Hexagonal MgIn2As2 from first principles

The starting structure is a guess, made by putting other elements into another crystal's structure, and relaxing or resizing it with learned potentials.

The geometry is from r2SCAN (our DFT code, 500 eV cutoff) under symmetry constraints. Values from PBEsol (our DFT code) and the machine-learned potential PET-OMat-S follow a separate relaxation.

Computing times, on virtual CPUs of a shared AMD EPYC server
Method | k-points | One run
r2SCAN (our DFT code) | 8×8×2 | 42 s on 1 CPU
r2SCAN (VASP) | 8×8×2 | not given
PBEsol (our DFT code) | 8×8×2 | 24 s on 1 CPU
r2SCAN+rVV10+SOC (our DFT code) | 8×8×2 | 31 s on 2 CPUs
HSE06 (our DFT code) | 8×8×2 | 37 s on 6 CPUs
HSE12s (our DFT code) | 8×8×2 | 40 s on 6 CPUs
PET-OMat-S | n/a | under 1 s on 1 CPU
One run is the wall time to compute the 10-atom cell from scratch, at fixed geometry with those k-points, plus any analysis of its bands, orbitals and charges, which differs between methods.

The density of states is a broadened average over interpolated bands, and can be 20% or more from the value at the Fermi level itself.

The crystal is hexagonal (P63/mmc). Its primitive cell in POSCAR format:
MgIn2As2
1.0
4.0698 0 0
-2.0349 3.5246 0
0 0 17.3242
Mg As In
2 4 4
Direct
0 0 0
0 0 0.5
0.3333 0.6667 0.5929
0.6667 0.3333 0.4071
0.6667 0.3333 0.0929
0.3333 0.6667 0.9071
0.3333 0.6667 0.1688
0.6667 0.3333 0.8312
0.6667 0.3333 0.6688
0.3333 0.6667 0.3312

At 0 K, PBEsol finds no imaginary vibration at the zone centre.

Property | Method and value
Formation energy (eV/atom) | r2SCAN gives −0.414, PBEsol gives −0.263, PET-OMat-S gives −0.261
Volume per atom (Å³) | r2SCAN gives 24.85, PBEsol gives 24.52, PET-OMat-S gives 25.63
Bulk modulus (GPa) | PBEsol gives 53, PET-OMat-S gives 46
Density of states at E_F (states/eV per atom) | r2SCAN gives 0.05, PBEsol gives 0.09
Shear modulus (GPa) | PBEsol gives 26, PET-OMat-S gives 20
Debye temperature from elasticity (K) | PBEsol gives 251, PET-OMat-S gives 222
Highest phonon at Γ (cm⁻¹) | PBEsol gives 242, PET-OMat-S gives 208

It has no band gap in r2SCAN, and the states at the Fermi level are mainly As p and In s. It has none in HSE06 or HSE12s either.